Relaxed crystal structures

EuZnAsF (R-3m), relaxed in r2SCAN:
{"group": "R-3m", "cell": {"a": 4.151, "c": 31.684}, "sites": [["Eu", "6c", 0, 0, 0.3861], ["Zn", "6c", 0, 0, 0.196], ["As", "6c", 0, 0, 0.1139], ["F", "6c", 0, 0, 0.3079]]}

Eu2BeSiF2 (R3m), relaxed in r2SCAN:
{"group": "R3m", "cell": {"a": 3.954, "c": 23.85}, "sites": [["Eu", "3a", 0, 0, 0.4057], ["Eu", "3a", 0, 0, 0.5909], ["Be", "3a", 0, 0, 0.1623], ["Si", "3a", 0, 0, 0.8343], ["F", "3a", 0, 0, 0.2983], ["F", "3a", 0, 0, 0.696]]}

Eu2CuAsF2 (R3m), relaxed in r2SCAN:
{"group": "R3m", "cell": {"a": 4.098, "c": 23.298}, "sites": [["Eu", "3a", 0, 0, 0.407], ["Eu", "3a", 0, 0, 0.593], ["Cu", "3a", 0, 0, 0.162], ["As", "3a", 0, 0, 0.8378], ["F", "3a", 0, 0, 0.2991], ["F", "3a", 0, 0, 0.6986]]}

EuBeAsF (R-3m), relaxed in r2SCAN:
{"group": "R-3m", "cell": {"a": 3.95, "c": 31.359}, "sites": [["Eu", "6c", 0, 0, 0.3888], ["Be", "6c", 0, 0, 0.1938], ["As", "6c", 0, 0, 0.1197], ["F", "6c", 0, 0, 0.3077]]}

EuSi2F (R-3m), relaxed in r2SCAN:
{"group": "R-3m", "cell": {"a": 3.932, "c": 35.116}, "sites": [["Eu", "6c", 0, 0, 0.2838], ["Si", "6c", 0, 0, 0.1105], ["Si", "6c", 0, 0, 0.4664], ["F", "6c", 0, 0, 0.3556]]}

EuGeF (R-3m), relaxed in r2SCAN:
{"group": "R-3m", "cell": {"a": 4.076, "c": 25.325}, "sites": [["Eu", "6c", 0, 0, 0.4], ["Ge", "6c", 0, 0, 0.147], ["F", "6c", 0, 0, 0.3022]]}

Eu2BeSiF2 (R3m), relaxed in HSE06:
{"group": "R3m", "cell": {"a": 3.996, "c": 24.33}, "sites": [["Eu", "3a", 0, 0, 0.4052], ["Eu", "3a", 0, 0, 0.592], ["Be", "3a", 0, 0, 0.1641], ["Si", "3a", 0, 0, 0.8329], ["F", "3a", 0, 0, 0.2975], ["F", "3a", 0, 0, 0.697]]}
